Relaxed structures from a DFT study of Ti(OiPr)4 adsorbed on amorphous Al2O3 with 7.2 OH per nm²

They can include metastable forms and reference structures, such as a clean host or a free molecule. Learned potentials proposed many of the starting structures, and made any amorphous part.

A slab (Al72C12H56O126Ti), relaxed in r2SCAN+rVV10 with the first 104 atoms held:
267
Lattice="14.9465 0 0 -0.4733 14.8365 0 0 0 36" pbc="T T F"
H 10.179 3.767 5
H 2.469 11.185 5
H 1.038 0.044 5.199
H 8.275 7.462 5.199
H 3.041 3.541 5.731
H 10.277 10.959 5.731
O 0.355 0.411 5.761
O 10.582 3.503 5.829
O 7.592 7.829 5.761
O 2.872 10.921 5.829
H 12.92 3.476 6.071
H 5.21 10.895 6.071
O 3.419 3.941 6.52
O 10.655 11.36 6.52
H 5.532 0.909 6.611
H 12.769 8.327 6.611
O 12.959 4.206 6.703
H 6.51 6.627 6.696
O 5.249 11.624 6.703
H 13.746 14.045 6.696
O 0.907 3.279 6.923
O 9.609 5.759 6.856
O 8.144 10.697 6.923
O 1.899 13.177 6.856
O 2.869 1.349 7.008
O 5.553 1.782 7.013
O 10.105 8.767 7.008
O 12.79 9.2 7.013
O 9.796 0.95 7.106
Al 0.861 1.464 7.097
Al 9.611 2.621 7.104
O 7.967 3.343 7.13
Al 11.228 4.802 7.081
O 2.086 8.368 7.106
Al 8.097 8.883 7.097
Al 1.901 10.039 7.104
O 0.257 10.761 7.13
Al 3.518 12.22 7.081
O 6.423 5.827 7.281
O 13.659 13.245 7.281
Al 8.091 5.105 7.485
Al 0.382 12.523 7.485
Al 4.02 2.601 7.626
O 11.853 6.381 7.639
Al 11.257 10.019 7.626
O 4.143 13.8 7.639
O 14.057 1.818 7.656
O 6.348 9.236 7.656
Al 2.06 4.405 7.78
Al 10.14 7.227 7.85
Al 9.296 11.824 7.78
Al 2.43 14.646 7.85
Al 14.329 3.701 7.858
Al 6.62 11.12 7.858
O 3.364 5.818 8.201
O 10.601 13.236 8.201
Al 6.812 2.434 8.336
O 10.482 3.667 8.326
Al 14.049 9.853 8.336
O 2.772 11.086 8.326
Al 10.332 0.011 8.432
O 1.192 0.202 8.424
Al 2.622 7.429 8.432
O 8.428 7.62 8.424
O 5.396 3.583 8.509
O 0.506 5.039 8.528
Al 5.085 5.312 8.5
O 12.633 11.001 8.509
O 7.743 12.458 8.528
Al 12.322 12.73 8.5
O 2.82 3.28 8.972
O 10.057 10.698 8.972
Al 12.64 7.015 9.114
Al 4.93 14.433 9.114
O 6.635 0.832 9.174
Al 13.199 1.683 9.16
O 8.344 5.219 9.245
O 13.872 8.251 9.174
Al 5.489 9.102 9.16
O 0.634 12.637 9.245
O 11.574 0.961 9.329
O 3.864 8.38 9.329
O 13.266 3.426 9.36
O 5.556 10.844 9.36
O 3.74 0.205 9.503
O 10.977 7.623 9.503
O 8.234 2.634 9.619
O 0.524 10.053 9.619
Al 7.493 6.851 9.739
O 1.411 7.275 9.674
Al -0.216 14.27 9.739
O 8.648 14.694 9.674
Al 9.451 3.925 9.782
Al 1.741 11.344 9.782
O 5.783 6.028 9.955
O 13.02 13.446 9.955
O 13.334 5.786 10.122
O 5.624 13.205 10.122
Al 0.323 5.853 10.183
Al 7.559 13.271 10.183
O 14.385 0.993 10.252
O 6.675 8.411 10.252
Al 7.978 1.094 10.604
Al 0.268 8.512 10.604
Al 2.637 3.546 10.642
Al 9.86 10.992 10.625
Al 12.53 4.319 10.728
Al 4.806 11.75 10.699
O 10.736 4.457 10.937
O 3 11.872 10.954
Al 2.945 0.408 11.086
Al 11.037 0.941 11.068
Al 10.156 7.856 11.101
Al 3.345 8.335 11.084
O 1.103 4.364 11.207
O 8.598 6.96 11.233
O 8.333 11.797 11.184
O 0.924 14.357 11.197
O 11.243 11.78 11.381
O 3.972 4.338 11.5
O 9.538 1.719 11.565
O 2.825 2.097 11.587
O 12.365 2.069 11.647
O 0.165 6.909 11.614
O 1.847 9.115 11.571
O 10.041 9.553 11.595
O 7.379 14.342 11.621
Al 5.151 5.744 11.678
O 13.875 9.097 11.738
O 4.664 9.437 11.678
Al 12.424 13.167 11.723
O 6.606 1.681 11.754
Al 13.95 1.236 11.896
Al 6.272 8.65 11.899
O 10.952 14.367 12.03
O 3.713 6.912 12.067
O 13.979 12.19 12.223
O 3.656 14.58 12.184
O 6.577 4.727 12.328
O 11.26 7.247 12.336
O 6.235 7.048 12.521
O 4.993 11.945 12.509
O 13.491 14.484 12.531
O 12.683 4.558 12.575
Al 7.773 6.16 12.653
Al 0.132 13.701 12.68
Al 5.414 0.76 12.779
Al 6.62 3.069 12.843
Al 10.839 4.821 12.82
Al 12.638 8.258 12.798
Al 13.95 10.544 12.753
Al 3.146 12.285 12.809
Al 0.657 3.854 12.896
Al 10.998 10.908 12.931
Al 7.949 11.253 12.891
O 14.471 2.512 12.971
Al 3.645 3.404 13.032
O 6.796 9.925 12.953
O 9.091 5.037 13.086
Al 9.461 2.031 13.316
Al 0.317 6.877 13.312
Al 1.796 9.468 13.312
Al 7.578 14.285 13.327
Al 12.549 2.784 13.436
O 12.369 9.954 13.432
O 1.425 12.591 13.356
O 5.032 2.424 13.503
H 8.7 4.212 13.545
Al 4.866 10.197 13.451
O 3.107 10.591 13.543
O 10.789 3.136 13.55
H 1.003 11.672 13.656
O 11.608 12.599 13.659
O 8.034 2.86 13.825
O 2.031 3.114 13.798
O 0.393 10.356 13.777
O 9.446 10.905 13.774
O 7.318 12.614 13.805
O 1.328 0.038 13.915
O 9.514 0.31 13.856
O 3.921 5.068 13.915
O 0.107 5.21 13.863
Al 3.487 6.965 13.932
O 13.608 7.244 13.86
O 1.773 7.743 13.885
Al 10.779 14.387 13.9
O 5.913 14.632 13.921
O 12.345 1.065 14.147
O 8.415 7.141 14.109
Al 5.462 12.844 14.095
O 4.592 8.494 14.186
Al 13.213 5.485 14.316
H 7.971 7.966 14.362
O 3.692 13.16 14.359
O 11.315 5.703 14.46
H 12.024 12.503 14.527
Al 1.516 1.624 14.65
Al 10.12 7.038 14.766
Al 2.15 13.916 14.85
H 3.94 5.009 14.886
O 5.429 11.184 14.944
H 12.84 0.9 14.959
O 13.026 3.692 14.966
H 4.744 8.445 15.139
O 10.482 8.651 15.121
H 6.29 10.849 15.268
O 3.016 0.865 15.368
H 13.816 3.315 15.407
Al 9.583 10.099 15.383
O 10.839 14.047 15.626
O 3.558 6.696 15.713
H 10.935 1.74 15.796
O 0.304 2.127 15.802
O 7.874 9.836 15.788
H 3.661 1.173 16.003
H -0.125 7.093 16.037
H 10.593 13.175 15.968
O 13.189 5.885 16.16
H 2.84 7.045 16.24
O 1.447 13.268 16.281
O 9.869 6.25 16.41
O 10.4 11.243 16.411
H 8.578 2.026 16.497
H 1.56 12.342 16.49
H 0.19 1.567 16.573
H 8.103 7.238 16.586
H 12.876 8.459 16.63
H 7.682 4.82 16.716
Ti 11.426 5.101 16.657
H 7.685 9.768 16.727
C 10.71 2.077 16.807
O 10.733 3.5 16.765
C 14.143 6.736 16.821
H 11.144 10.936 16.93
H 9.294 0.517 17.095
C 9.319 1.605 17.18
C 8.734 6.621 17.235
H 0.518 5.103 17.287
C 13.449 7.95 17.409
H 12.76 2.008 17.464
H 11.86 0.487 17.637
C 7.966 5.374 17.612
C 11.795 1.57 17.738
C 0.005 5.915 17.806
H 14.19 8.647 17.808
H 9.749 8.334 18.048
H 9.063 1.891 18.203
H 8.571 4.719 18.239
H 7.059 5.644 18.156
H 12.772 7.66 18.213
H 0.753 6.54 18.3
O 11.711 5.405 18.4
C 9.19 7.467 18.404
H 14.304 5.486 18.571
H 11.579 1.831 18.776
H 8.322 7.814 18.969
H 9.834 6.896 19.072
H 10.172 3.514 19.408
H 12.617 4.064 19.63
C 11.848 4.845 19.699
C 10.546 4.21 20.158
H 9.787 4.973 20.338
H 13.259 6.363 20.338
C 12.314 5.926 20.66
H 11.57 6.723 20.721
H 10.708 3.663 21.088
H 12.449 5.506 21.659

A slab (Al72C12H56O126Ti), relaxed in r2SCAN+rVV10 with the first 104 atoms held:
267
Lattice="14.9465 0 0 -0.4733 14.8365 0 0 0 36" pbc="T T F"
H 10.179 3.767 5
H 2.469 11.185 5
H 1.038 0.044 5.199
H 8.275 7.462 5.199
H 3.041 3.541 5.731
H 10.277 10.959 5.731
O 0.355 0.411 5.761
O 10.582 3.503 5.829
O 7.592 7.829 5.761
O 2.872 10.921 5.829
H 12.92 3.476 6.071
H 5.21 10.895 6.071
O 3.419 3.941 6.52
O 10.655 11.36 6.52
H 5.532 0.909 6.611
H 12.769 8.327 6.611
O 12.959 4.206 6.703
H 6.51 6.627 6.696
O 5.249 11.624 6.703
H 13.746 14.045 6.696
O 0.907 3.279 6.923
O 9.609 5.759 6.856
O 8.144 10.697 6.923
O 1.899 13.177 6.856
O 2.869 1.349 7.008
O 5.553 1.782 7.013
O 10.105 8.767 7.008
O 12.79 9.2 7.013
O 9.796 0.95 7.106
Al 0.861 1.464 7.097
Al 9.611 2.621 7.104
O 7.967 3.343 7.13
Al 11.228 4.802 7.081
O 2.086 8.368 7.106
Al 8.097 8.883 7.097
Al 1.901 10.039 7.104
O 0.257 10.761 7.13
Al 3.518 12.22 7.081
O 6.423 5.827 7.281
O 13.659 13.245 7.281
Al 8.091 5.105 7.485
Al 0.382 12.523 7.485
Al 4.02 2.601 7.626
O 11.853 6.381 7.639
Al 11.257 10.019 7.626
O 4.143 13.8 7.639
O 14.057 1.818 7.656
O 6.348 9.236 7.656
Al 2.06 4.405 7.78
Al 10.14 7.227 7.85
Al 9.296 11.824 7.78
Al 2.43 14.646 7.85
Al 14.329 3.701 7.858
Al 6.62 11.12 7.858
O 3.364 5.818 8.201
O 10.601 13.236 8.201
Al 6.812 2.434 8.336
O 10.482 3.667 8.326
Al 14.049 9.853 8.336
O 2.772 11.086 8.326
Al 10.332 0.011 8.432
O 1.192 0.202 8.424
Al 2.622 7.429 8.432
O 8.428 7.62 8.424
O 5.396 3.583 8.509
O 0.506 5.039 8.528
Al 5.085 5.312 8.5
O 12.633 11.001 8.509
O 7.743 12.458 8.528
Al 12.322 12.73 8.5
O 2.82 3.28 8.972
O 10.057 10.698 8.972
Al 12.64 7.015 9.114
Al 4.93 14.433 9.114
O 6.635 0.832 9.174
Al 13.199 1.683 9.16
O 8.344 5.219 9.245
O 13.872 8.251 9.174
Al 5.489 9.102 9.16
O 0.634 12.637 9.245
O 11.574 0.961 9.329
O 3.864 8.38 9.329
O 13.266 3.426 9.36
O 5.556 10.844 9.36
O 3.74 0.205 9.503
O 10.977 7.623 9.503
O 8.234 2.634 9.619
O 0.524 10.053 9.619
Al 7.493 6.851 9.739
O 1.411 7.275 9.674
Al -0.216 14.27 9.739
O 8.648 14.694 9.674
Al 9.451 3.925 9.782
Al 1.741 11.344 9.782
O 5.783 6.028 9.955
O 13.02 13.446 9.955
O 13.334 5.786 10.122
O 5.624 13.205 10.122
Al 0.323 5.853 10.183
Al 7.559 13.271 10.183
O 14.385 0.993 10.252
O 6.675 8.411 10.252
Al 7.978 1.094 10.604
Al 0.268 8.512 10.604
Al 2.655 3.556 10.643
Al 9.893 10.959 10.64
Al 12.525 4.322 10.728
Al 4.799 11.748 10.7
O 10.716 4.478 10.952
O 2.995 11.882 10.954
Al 2.941 0.412 11.087
Al 11.049 0.925 11.075
Al 10.167 7.809 11.085
Al 3.336 8.337 11.082
O 1.121 4.379 11.2
O 8.607 6.934 11.217
O 8.356 11.787 11.188
O 0.912 14.348 11.21
O 4.003 4.341 11.499
O 11.235 11.748 11.486
O 9.551 1.702 11.561
O 2.827 2.101 11.575
O 12.361 2.057 11.645
O 0.153 6.921 11.612
O 1.838 9.121 11.568
O 10.069 9.501 11.574
O 7.381 14.339 11.623
Al 5.185 5.754 11.688
O 13.849 9.11 11.738
O 4.649 9.462 11.668
Al 12.416 13.161 11.686
O 6.636 1.7 11.765
Al 13.945 1.241 11.9
Al 6.243 8.662 11.897
O 10.96 14.339 12.049
O 3.72 6.92 12.065
O 11.337 7.134 12.206
O 3.673 14.613 12.177
O 6.648 4.779 12.331
O 13.879 12.178 12.316
O 6.226 7.074 12.536
O 4.985 11.952 12.513
O 13.466 14.482 12.53
O 12.727 4.535 12.553
Al 7.816 6.299 12.723
Al 12.644 8.182 12.75
Al 0.104 13.699 12.703
Al 5.426 0.792 12.777
Al 6.651 3.117 12.827
Al 10.904 4.947 12.82
Al 13.872 10.514 12.816
Al 3.122 12.284 12.81
Al 0.663 3.861 12.884
Al 7.91 11.27 12.868
O 14.485 2.508 12.972
Al 3.666 3.427 13.037
O 6.772 9.931 12.967
Al 10.907 10.841 13.032
Al 9.491 2.078 13.297
Al 0.327 6.866 13.31
Al 1.768 9.47 13.31
O 1.392 12.575 13.341
Al 7.581 14.307 13.328
Al 12.535 2.827 13.431
O 9.139 5.207 13.359
O 5.062 2.456 13.499
O 10.79 3.21 13.522
O 12.288 9.851 13.484
Al 4.84 10.211 13.463
O 3.081 10.595 13.539
H 8.742 4.299 13.66
H 0.969 11.665 13.65
O 8.081 2.936 13.785
O 2.05 3.122 13.776
O 0.355 10.336 13.79
O 9.286 10.553 13.772
O 7.34 12.63 13.805
O 1.322 0.036 13.918
O 9.51 0.344 13.872
O 3.955 5.082 13.91
O 0.118 5.206 13.853
Al 3.49 6.974 13.933
O 13.632 7.255 13.875
O 1.778 7.747 13.875
O 11.225 12.491 13.873
Al 10.752 14.399 13.918
O 5.916 14.644 13.921
O 8.54 7.477 13.951
O 12.305 1.11 14.142
Al 5.449 12.864 14.089
O 4.585 8.515 14.183
O 3.671 13.184 14.339
Al 13.22 5.514 14.391
O 11.399 5.749 14.418
Al 1.499 1.641 14.623
Al 8.761 9.082 14.649
H 11.313 12.445 14.842
H 3.996 5.017 14.88
Al 9.864 6.545 14.877
O 5.396 11.219 14.943
Al 2.143 13.938 14.868
H 12.796 0.957 14.958
O 13.076 3.673 15.025
H 4.913 8.397 15.083
H 13.942 3.245 15.295
O 10.277 8.338 15.337
H 6.203 10.837 15.347
O 2.979 0.89 15.391
O 0.236 2.192 15.678
O 3.556 6.669 15.699
O 10.871 14.033 15.656
O 7.583 9.64 15.799
H 10.303 1.823 15.906
H 3.616 1.211 16.028
H 0.056 7.148 15.993
H 12.993 8.458 16.027
H 10.907 8.635 15.993
H 8.274 3.271 16.206
O 13.494 5.795 16.214
O 9.231 5.917 16.349
H 2.988 7.18 16.273
O 1.474 13.257 16.296
H 10.523 14.627 16.317
H 1.595 12.327 16.478
H 0.143 2 16.611
H 9.549 5.042 16.591
H 7.405 9.094 16.567
C 14.258 6.886 16.754
H 8.058 1.648 16.852
C 10.099 2.311 16.869
O 10.821 3.533 16.867
C 8.608 2.583 16.98
C 13.371 8.097 16.985
Ti 12.404 4.37 17.131
H 13.941 8.906 17.448
H 12.544 7.831 17.646
H 0.653 5.551 17.777
H 11.653 1.204 17.899
O 13.546 3.218 17.92
H 10.032 0.477 18.012
C 10.588 1.418 17.997
H 8.367 2.994 17.963
C 0.066 6.446 17.994
H 1.197 3.084 18.339
H 0.75 7.237 18.309
O 11.982 5.427 18.506
H 10.559 6.874 18.607
H 0.502 1.484 18.704
H 14.327 6.238 18.816
H 9.457 4.702 18.908
H 10.424 1.916 18.956
C 0.591 2.519 19.05
C 14.163 3.147 19.206
C 11.02 6.133 19.274
H 14.275 4.172 19.579
H 13.148 1.345 19.824
C 9.937 5.186 19.755
H 1.113 2.504 20.009
H 12.503 7.507 20.051
C 13.282 2.373 20.166
H 12.303 2.845 20.246
H 9.178 5.738 20.312
H 10.364 4.424 20.412
C 11.733 6.828 20.421
H 11.023 7.405 21.016
H 12.207 6.087 21.069
H 13.738 2.351 21.158

A slab (Al72C12H56O126Ti), relaxed in r2SCAN+rVV10 with the first 104 atoms held:
267
Lattice="14.9465 0 0 -0.4733 14.8365 0 0 0 36" pbc="T T F"
H 10.179 3.767 5
H 2.469 11.185 5
H 1.038 0.044 5.199
H 8.275 7.462 5.199
H 3.041 3.541 5.731
H 10.277 10.959 5.731
O 0.355 0.411 5.761
O 10.582 3.503 5.829
O 7.592 7.829 5.761
O 2.872 10.921 5.829
H 12.92 3.476 6.071
H 5.21 10.895 6.071
O 3.419 3.941 6.52
O 10.655 11.36 6.52
H 5.532 0.909 6.611
H 12.769 8.327 6.611
O 12.959 4.206 6.703
H 6.51 6.627 6.696
O 5.249 11.624 6.703
H 13.746 14.045 6.696
O 0.907 3.279 6.923
O 9.609 5.759 6.856
O 8.144 10.697 6.923
O 1.899 13.177 6.856
O 2.869 1.349 7.008
O 5.553 1.782 7.013
O 10.105 8.767 7.008
O 12.79 9.2 7.013
O 9.796 0.95 7.106
Al 0.861 1.464 7.097
Al 9.611 2.621 7.104
O 7.967 3.343 7.13
Al 11.228 4.802 7.081
O 2.086 8.368 7.106
Al 8.097 8.883 7.097
Al 1.901 10.039 7.104
O 0.257 10.761 7.13
Al 3.518 12.22 7.081
O 6.423 5.827 7.281
O 13.659 13.245 7.281
Al 8.091 5.105 7.485
Al 0.382 12.523 7.485
Al 4.02 2.601 7.626
O 11.853 6.381 7.639
Al 11.257 10.019 7.626
O 4.143 13.8 7.639
O 14.057 1.818 7.656
O 6.348 9.236 7.656
Al 2.06 4.405 7.78
Al 10.14 7.227 7.85
Al 9.296 11.824 7.78
Al 2.43 14.646 7.85
Al 14.329 3.701 7.858
Al 6.62 11.12 7.858
O 3.364 5.818 8.201
O 10.601 13.236 8.201
Al 6.812 2.434 8.336
O 10.482 3.667 8.326
Al 14.049 9.853 8.336
O 2.772 11.086 8.326
Al 10.332 0.011 8.432
O 1.192 0.202 8.424
Al 2.622 7.429 8.432
O 8.428 7.62 8.424
O 5.396 3.583 8.509
O 0.506 5.039 8.528
Al 5.085 5.312 8.5
O 12.633 11.001 8.509
O 7.743 12.458 8.528
Al 12.322 12.73 8.5
O 2.82 3.28 8.972
O 10.057 10.698 8.972
Al 12.64 7.015 9.114
Al 4.93 14.433 9.114
O 6.635 0.832 9.174
Al 13.199 1.683 9.16
O 8.344 5.219 9.245
O 13.872 8.251 9.174
Al 5.489 9.102 9.16
O 0.634 12.637 9.245
O 11.574 0.961 9.329
O 3.864 8.38 9.329
O 13.266 3.426 9.36
O 5.556 10.844 9.36
O 3.74 0.205 9.503
O 10.977 7.623 9.503
O 8.234 2.634 9.619
O 0.524 10.053 9.619
Al 7.493 6.851 9.739
O 1.411 7.275 9.674
Al -0.216 14.27 9.739
O 8.648 14.694 9.674
Al 9.451 3.925 9.782
Al 1.741 11.344 9.782
O 5.783 6.028 9.955
O 13.02 13.446 9.955
O 13.334 5.786 10.122
O 5.624 13.205 10.122
Al 0.323 5.853 10.183
Al 7.559 13.271 10.183
O 14.385 0.993 10.252
O 6.675 8.411 10.252
Al 7.978 1.094 10.604
Al 0.268 8.512 10.604
Al 2.659 3.54 10.642
Al 9.889 10.973 10.644
Al 12.51 4.33 10.699
Al 4.816 11.742 10.727
O 3.008 11.895 10.95
O 10.705 4.461 10.955
Al 2.93 0.392 11.085
Al 11.045 0.917 11.082
Al 10.177 7.829 11.087
Al 3.341 8.344 11.077
O 1.123 4.369 11.189
O 8.621 6.927 11.21
O 8.355 11.8 11.2
O 0.896 14.354 11.213
O 3.999 4.332 11.494
O 11.237 11.76 11.499
O 9.547 1.703 11.568
O 2.834 2.082 11.574
O 0.144 6.92 11.622
O 1.842 9.119 11.565
O 10.056 9.517 11.575
O 7.388 14.339 11.613
O 6.61 1.692 11.739
O 12.359 2.041 11.669
Al 5.181 5.745 11.684
O 4.653 9.47 11.651
Al 12.42 13.172 11.687
O 13.876 9.118 11.77
Al 13.955 1.243 11.896
Al 6.241 8.661 11.901
O 3.722 6.919 12.049
O 10.953 14.337 12.065
O 11.381 7.198 12.18
O 3.626 14.551 12.206
O 6.639 4.76 12.32
O 13.885 12.197 12.328
O 12.697 4.529 12.511
O 6.229 7.064 12.528
O 5.019 11.952 12.55
O 13.46 14.491 12.533
Al 7.814 6.279 12.703
Al 0.103 13.717 12.717
Al 5.405 0.764 12.751
Al 6.634 3.095 12.818
Al 10.832 4.856 12.81
Al 12.66 8.214 12.781
Al 13.892 10.536 12.832
Al 3.2 12.367 12.816
Al 0.675 3.85 12.869
Al 7.895 11.285 12.883
O 14.484 2.512 12.966
Al 3.67 3.428 13.04
O 6.776 9.929 12.971
Al 10.907 10.857 13.041
Al 9.476 2.049 13.311
O 9.103 5.154 13.342
Al 0.339 6.89 13.326
Al 1.785 9.499 13.302
O 1.433 12.628 13.341
Al 7.559 14.285 13.312
Al 4.83 10.247 13.432
O 5.05 2.434 13.488
Al 12.552 2.788 13.464
O 10.791 3.17 13.54
O 12.3 9.88 13.5
O 3.083 10.634 13.524
H 8.678 4.244 13.652
H 1.039 11.726 13.658
O 8.065 2.919 13.79
O 2.051 3.133 13.776
O 0.104 5.212 13.805
O 0.374 10.357 13.793
O 9.288 10.555 13.775
O 1.3 0.063 13.938
O 9.485 0.328 13.876
O 3.973 5.08 13.89
Al 3.506 6.984 13.912
O 13.621 7.223 13.922
O 8.561 7.454 13.914
O 1.791 7.761 13.878
O 11.203 12.506 13.912
O 7.351 12.627 13.86
Al 10.725 14.394 13.934
O 5.919 14.676 13.878
Al 13.16 5.44 14.087
O 4.58 8.528 14.139
O 12.296 1.093 14.184
O 11.383 5.751 14.337
Al 5.507 12.937 14.407
O 3.687 13.167 14.419
Al 8.769 9.059 14.605
Al 1.525 1.659 14.651
O 13.11 3.796 14.942
H 4.028 5.04 14.862
Al 9.863 6.52 14.855
H 11.243 12.445 14.883
Al 2.139 13.951 14.858
H 4.904 8.421 15.042
O 5.373 11.094 15.026
H 12.601 0.982 15.094
O 3.032 0.9 15.343
H 13.917 3.412 15.345
O 10.269 8.307 15.332
H 6.231 10.687 15.318
O 3.63 6.667 15.673
O 7.569 9.603 15.738
O 10.789 14.092 15.7
O 0.35 2.222 15.802
H 5.766 1.061 16.023
H 3.693 1.198 15.969
H 10.903 8.626 15.972
H 2.623 9.253 15.986
H 7.304 14.571 16.008
O 5.772 13.238 16.229
O 9.181 5.88 16.295
H 3.044 7.113 16.281
H 0.578 10.647 16.257
O 1.433 13.287 16.276
H 10.187 14.568 16.271
H 9.304 4.958 16.517
H 7.312 9.037 16.466
H 0.17 1.676 16.569
H 1.8 12.442 16.555
C 6.55 14.328 16.766
C 2.429 9.757 16.943
O 3.129 10.989 16.909
C 6.15 0.712 16.984
H 0.391 9.076 17.034
C 0.938 10.021 17.072
Ti 4.7 11.843 17.189
H 6.735 1.523 17.423
H 5.331 0.464 17.661
H 7.904 13.011 17.786
H 4.007 8.671 17.963
H 8.401 10.412 17.993
H 0.724 10.51 18.025
O 5.822 10.7 17.954
C 7.283 13.878 18.014
H 2.868 0.054 18.066
H 2.395 7.952 18.137
C 2.946 8.894 18.082
H 7.928 14.682 18.374
O 4.134 12.93 18.505
H 6.46 8.906 18.643
H 2.144 12.571 18.783
H 6.581 13.618 18.809
C 6.514 9.963 18.946
H 2.8 9.419 19.03
C 7.971 10.394 18.994
C 2.565 14.642 19.114
C 2.939 13.177 19.237
H 8.055 11.39 19.431
H 3.826 0.438 19.53
H 8.543 9.699 19.612
H 2.114 0 19.661
H 4.806 9.77 20.258
C 5.836 10.124 20.293
H 5.833 11.178 20.58
H 3.377 11.691 20.745
C 3.141 12.753 20.681
H 6.375 9.556 21.053
H 3.96 13.319 21.131
H 2.233 12.941 21.258
